Relaxed structures: GaSb/In0.25Ga0.75As0.1875Sb0.8125 on GaSb(001)

Each layer is strained to the substrate's lattice, and an alloy is one quasirandom cell.

A superlattice of the two layers (As4Ga41In7Sb44), relaxed in r2SCAN:
96
Lattice="8.6394 0 0 0 8.6394 0 0 0 36.7629" pbc="T T T"
Ga 0.037 4.349 0.774
Ga 0.002 8.615 0.801
Ga 4.322 8.595 0.84
Ga 4.289 4.363 0.861
Sb 6.502 4.34 2.305
Sb 2.152 8.618 2.342
Sb 6.492 8.618 2.339
Sb 2.141 4.339 2.37
Ga 6.488 2.167 3.828
Ga 2.154 2.151 3.85
Ga 2.15 6.486 3.893
Ga 6.495 6.469 3.866
Sb 4.326 2.161 5.361
Sb 8.636 2.158 5.373
Sb 4.328 6.476 5.382
Sb 8.635 6.478 5.403
Ga 4.324 0.002 6.893
Ga 8.637 0.004 6.901
Ga 0 4.312 6.904
Ga 4.322 4.314 6.897
Sb 2.161 4.314 8.422
Sb 6.479 4.314 8.424
Sb 2.16 8.638 8.417
Sb 6.481 8.638 8.419
Ga 2.157 2.155 9.941
Ga 6.482 2.153 9.938
Ga 2.157 6.477 9.944
Ga 6.483 6.48 9.94
Sb 4.322 2.149 11.449
Sb 8.636 2.158 11.463
Sb 4.323 6.484 11.459
Sb 8.636 6.476 11.477
Ga 0.001 0.005 12.992
Ga 4.318 0.003 12.986
Ga 4.333 4.31 12.954
Ga 8.627 4.309 12.999
Sb 2.163 0.01 14.514
Sb 6.475 0.011 14.512
Sb 2.185 4.305 14.467
Sb 6.453 4.302 14.523
Ga 2.183 2.183 16.031
Ga 2.182 6.454 15.98
Ga 6.451 6.486 16.016
Ga 6.452 2.146 16.076
Sb 0.017 2.231 17.534
Sb 0.012 6.418 17.457
Sb 4.294 2.139 17.63
Sb 4.299 6.488 17.556
Ga 4.325 4.346 19.091
Ga 8.633 4.361 19.068
In 0.105 8.608 19.15
Ga 4.218 8.599 19.161
Sb 2.151 4.407 20.583
Sb 6.488 4.396 20.62
Sb 6.397 8.571 20.647
As 2.253 8.542 20.671
Ga 2.184 6.549 22.14
In 2.166 2.086 22.154
Ga 6.474 6.496 22.216
In 6.489 2.155 22.29
Sb 0.02 6.512 23.706
Sb 4.314 6.499 23.722
Sb 4.28 2.134 23.933
Sb 0.052 2.125 23.969
Ga 4.321 4.375 25.272
Ga 8.637 4.4 25.317
Ga 0.085 8.548 25.414
Ga 4.246 8.576 25.379
Sb 2.191 4.442 26.769
Sb 6.442 4.361 26.846
As 2.186 8.502 26.779
Sb 6.463 8.61 26.861
In 2.175 2.067 28.231
Ga 6.45 2.159 28.348
Ga 2.261 6.561 28.315
Ga 6.351 6.497 28.421
Sb 0.019 6.455 29.736
As 4.275 6.528 29.816
Sb 4.362 2.135 29.949
Sb 8.581 2.214 29.877
Ga 4.303 4.48 31.247
Ga 0.011 4.393 31.331
Ga 4.258 8.497 31.373
In 0.078 8.592 31.489
Sb 2.182 4.429 32.82
Sb 6.456 4.463 32.803
As 2.295 8.52 32.905
Sb 6.363 8.52 32.96
In 2.227 2.082 34.363
In 6.43 2.213 34.446
Ga 2.192 6.553 34.404
Ga 6.459 6.447 34.528
Sb 0.033 6.497 35.97
Sb 4.294 6.467 36.028
Sb 0.03 2.15 36.077
Sb 4.301 2.17 36.194
